Relaxed surfaces of YbFe2Ge2 (I4/mmm)

Miller indices refer to the conventional cell with roughly a = 3.9 Å, c = 10.7 Å. A slab's termination, or an adsorbate's site, needn't be the most stable one. Unless it was free, the lattice is the bulk crystal's, which may come from another functional.

A (103) slab (8 Fe, 8 Ge and 4 Yb atoms, net moment 20.6 μB), relaxed in r2SCAN:
20
Lattice="3.8944 0 0 -1.9472 7.997 0 0 0 24.5487" pbc="T T F"
Ge 0 7.222 7.725
Fe 1.947 1.553 8.085
Yb 1.947 5.143 8.285
Ge 0 2.88 8.511
Fe 0 0.328 8.979
Fe 0 7.072 10.221
Ge 0 4.6 10.505
Yb 1.947 2.325 10.943
Ge 0 0.011 11.392
Fe 1.947 5.59 11.609
Fe 0 4.177 12.94
Ge 0 1.759 13.157
Yb 0 7.443 13.606
Ge 1.947 5.167 14.043
Fe 1.947 2.695 14.327
Fe 0 1.442 15.569
Ge 1.947 6.887 16.037
Yb 0 4.624 16.264
Fe 1.947 0.218 16.463
Ge 1.947 2.545 16.823

A (103) slab with Cl added as an adsorbate (1 Cl, 16 Fe, 16 Ge and 8 Yb atoms, net moment 40.5 μB), relaxed in r2SCAN with the first 20 atoms held:
41
Lattice="7.7888 0 0 -1.9472 7.997 0 0 0 24.5487" pbc="T T F"
Ge 0 7.222 6.475
Ge 3.894 7.222 6.475
Fe 1.947 1.553 6.835
Fe 5.842 1.553 6.835
Yb 1.947 5.143 7.035
Yb 5.842 5.143 7.035
Ge 0 2.88 7.261
Ge 3.894 2.88 7.261
Fe 0 0.328 7.729
Fe 3.894 0.328 7.729
Fe 0 7.072 8.971
Fe 3.894 7.072 8.971
Ge 0 4.6 9.255
Ge 3.894 4.6 9.255
Yb 1.947 2.325 9.693
Yb 5.842 2.325 9.693
Ge 0 0.011 10.142
Ge 3.894 0.011 10.142
Fe 1.947 5.59 10.359
Fe 5.842 5.59 10.359
Fe 0.021 4.196 11.689
Fe 3.868 4.19 11.689
Ge 0.002 1.76 11.925
Ge 3.896 1.756 11.921
Yb 3.924 7.431 12.344
Yb -0.031 7.447 12.379
Ge 5.834 5.114 12.824
Ge 1.948 5.237 12.802
Fe 1.949 2.836 12.928
Fe 5.845 2.656 13.107
Fe -0.085 1.331 14.308
Fe 3.986 1.396 14.303
Ge 1.97 6.941 14.631
Ge 5.798 6.77 14.802
Ge 1.945 2.248 15.24
Yb 0.085 4.581 15.194
Yb 3.79 4.588 15.222
Fe 5.848 0.17 15.257
Fe -0.026 7.952 15.278
Ge 5.839 2.524 15.588
Cl 1.907 4.67 17.182

A (103) slab with OH added as an adsorbate (16 Fe, 16 Ge, 1 H, 1 O and 8 Yb atoms, net moment 40.6 μB), relaxed in r2SCAN with the first 20 atoms held:
42
Lattice="7.7888 0 0 -1.9472 7.997 0 0 0 24.5487" pbc="T T F"
Ge 0 7.222 6.475
Ge 3.894 7.222 6.475
Fe 1.947 1.553 6.835
Fe 5.842 1.553 6.835
Yb 1.947 5.143 7.035
Yb 5.842 5.143 7.035
Ge 0 2.88 7.261
Ge 3.894 2.88 7.261
Fe 0 0.328 7.729
Fe 3.894 0.328 7.729
Fe 0 7.072 8.971
Fe 3.894 7.072 8.971
Ge 0 4.6 9.255
Ge 3.894 4.6 9.255
Yb 1.947 2.325 9.693
Yb 5.842 2.325 9.693
Ge 0 0.011 10.142
Ge 3.894 0.011 10.142
Fe 1.947 5.59 10.359
Fe 5.842 5.59 10.359
Fe 0.026 4.188 11.683
Fe 3.863 4.182 11.684
Ge 0.001 1.758 11.923
Ge 3.895 1.755 11.918
Yb 3.916 7.434 12.345
Yb -0.023 7.441 12.379
Ge 5.835 5.108 12.804
Ge 1.947 5.22 12.792
Fe 1.949 2.798 12.973
Fe 5.842 2.642 13.121
Fe -0.055 1.34 14.31
Fe 3.96 1.393 14.308
Ge 1.976 6.915 14.685
Ge 5.791 6.776 14.803
Yb 0.074 4.57 15.083
Yb 3.805 4.568 15.092
Fe 5.851 0.187 15.226
Ge 1.947 2.244 15.29
Fe -0.03 7.947 15.29
Ge 5.841 2.526 15.609
O 1.934 4.071 16.456
H 1.93 3.824 17.387

A (103) slab (16 Fe, 16 Ge and 8 Yb atoms, net moment 41.1 μB), relaxed in r2SCAN with the first 20 atoms held:
40
Lattice="7.7888 0 0 -1.9472 7.997 0 0 0 24.5487" pbc="T T F"
Ge 0 7.222 6.475
Ge 3.894 7.222 6.475
Fe 1.947 1.553 6.835
Fe 5.842 1.553 6.835
Yb 1.947 5.143 7.035
Yb 5.842 5.143 7.035
Ge 0 2.88 7.261
Ge 3.894 2.88 7.261
Fe 0 0.328 7.729
Fe 3.894 0.328 7.729
Fe 0 7.072 8.971
Fe 3.894 7.072 8.971
Ge 0 4.6 9.255
Ge 3.894 4.6 9.255
Yb 1.947 2.325 9.693
Yb 5.842 2.325 9.693
Ge 0 0.011 10.142
Ge 3.894 0.011 10.142
Fe 1.947 5.59 10.359
Fe 5.842 5.59 10.359
Fe 0.007 4.177 11.69
Fe 3.887 4.177 11.691
Ge 0.001 1.76 11.906
Ge 3.895 1.759 11.907
Yb -0.001 7.448 12.359
Yb 3.896 7.443 12.352
Ge 1.947 5.178 12.796
Ge 5.842 5.162 12.791
Fe 1.948 2.709 13.069
Fe 5.842 2.689 13.085
Fe 0.005 1.441 14.318
Fe 3.89 1.442 14.319
Ge 1.947 6.891 14.79
Ge 5.842 6.889 14.787
Yb 0.002 4.625 15.015
Yb 3.893 4.627 15.014
Fe 1.947 0.213 15.233
Fe 5.843 0.228 15.195
Ge 1.948 2.545 15.575
Ge 5.842 2.549 15.575
